Relaxed point defects in SiZn2Ru3 (P-3m1)

Each is one defect in a periodic cell, named by the atoms that it adds and removes. Nearby atoms may have rearranged, and its site needn't be the most stable one. Unless it was free, the lattice is the bulk crystal's, which may come from another functional.

One interstitial H atom (HRu24Si8Zn16, net moment 11.8 μB), relaxed in r2SCAN with the lattice free:
49
Lattice="8.3688 -0.001 -0.0018 0.0022 -0.0042 -10.3182 12.5546 7.2584 -10.318" pbc="T T T"
Zn 14.659 6.047 -18.825
Zn 18.826 6.04 -18.824
Ru 12.555 7.221 -18.043
Zn 16.764 4.958 -17.278
Ru 14.631 6.051 -16.227
Ru 18.853 6.058 -16.228
Si 10.461 3.635 -15.48
Si 12.556 7.244 -15.46
Si 16.74 7.237 -15.494
Si 14.632 3.627 -15.436
Ru 12.549 4.827 -14.719
Ru 16.735 4.833 -14.718
Zn 4.188 2.416 -13.658
Zn 8.367 2.407 -13.666
Zn 10.461 6.038 -13.662
Zn 14.644 6.04 -13.662
Ru 6.28 3.623 -12.883
Ru 10.459 3.617 -12.901
Ru 12.553 7.252 -12.895
Ru 16.74 7.254 -12.909
Zn 12.55 4.829 -12.137
Zn 16.74 4.84 -12.134
Ru 4.189 2.418 -11.076
Ru 8.373 2.416 -11.109
Ru 10.466 6.043 -11.076
Ru 14.634 6.037 -11.076
Si 8.372 0.008 -10.318
Si 6.289 3.618 -10.316
Si 10.461 3.617 -10.322
Si 16.738 7.231 -10.343
Ru 2.126 1.19 -9.582
Ru 6.257 1.189 -9.576
Ru 8.38 4.82 -9.566
Ru 12.554 4.848 -9.572
Zn 8.398 2.326 -8.597
Zn 12.541 2.447 -8.511
Ru 4.186 0.047 -7.778
Ru 14.636 3.637 -7.757
Ru 10.437 3.628 -7.74
H 7.803 3.269 -7.197
Zn 6.28 1.205 -6.977
Zn 10.457 1.204 -6.986
Zn 12.541 4.815 -6.971
Ru 4.179 2.402 -5.906
Ru 8.392 2.375 -5.884
Ru 2.109 1.203 -4.405
Ru 6.26 1.199 -4.401
Zn 2.095 1.201 -1.821
Zn 6.275 1.203 -1.818
